Relaxed structures from a DFT study of these cases:
- solid Ti2(C4H10Se2)Cl8 (C4H10Se2 has SMILES CC[Se][Se]CC); molecular crystal, 3 formula units per primitive cell
- gaseous Ti2(C4H10Se2)Cl8 (C4H10Se2 has SMILES CC[Se][Se]CC); 3 formula units per primitive cell

They can include metastable forms, forms that only their symmetry keeps from distorting, and reference structures, such as a clean host or a free molecule. Many lattices were held, and may come from another functional.

The crystal (Ti2(C4H10Se2)Cl8), relaxed in rev-vdW-DF2 with the lattice free:
{"group": "P3_121", "cell": {"a": 12.083, "c": 10.701}, "sites": [["C", "6c", 0.0391, 0.339, 0.4568], ["C", "6c", 0.0732, 0.2385, 0.4925], ["Cl", "6c", 0.0168, 0.5815, 0.0066], ["Cl", "6c", 0.0894, 0.8438, 0.8217], ["Cl", "6c", 0.1324, 0.6777, 0.5918], ["Cl", "6c", 0.271, 0.5698, 0.1852], ["H", "6c", 0.0124, 0.1559, 0.8308], ["H", "6c", 0.0184, 0.3335, 0.9627], ["H", "6c", 0.0998, 0.8669, 0.0847], ["H", "6c", 0.1224, 0.4356, 0.4469], ["H", "6c", 0.1284, 0.2633, 0.58], ["Se", "6c", 0.0754, 0.4283, 0.7508], ["Ti", "6c", 0.0932, 0.6619, 0.8191]]}

A free molecule (4 C, 8 Cl, 10 H, 2 Se and 2 Ti atoms), relaxed in rev-vdW-DF2:
26
pbc="F F F"
H 0.236 2.976 -2.979
H 1.643 1.975 -2.545
H 0.628 2.701 -1.268
H 3.662 1.428 1.529
H 2.81 1.184 -0.011
H 2.35 2.536 1.06
H -0.305 0.505 -3.258
H -1.331 1.232 -2
H 1.529 0.878 2.803
H 1.997 -0.479 1.752
Cl -3.08 -4.165 -0.83
Cl 0.006 -3.528 -2.242
Cl -2.573 -1.45 -2.917
Cl -2.612 0.584 3.211
Cl -0.016 -1.476 3.88
Cl -3.112 -2.832 3.133
Cl -0.462 -2.845 0.952
Cl -2.876 -0.927 0.289
Se 0.32 -0.441 -1.067
Se -0.139 0.646 1
C 0.611 2.23 -2.261
C 2.678 1.487 1.038
C -0.292 1.013 -2.282
C 1.701 0.578 1.758
Ti -1.674 -2.514 -1.182
Ti -1.7 -1.298 2.437
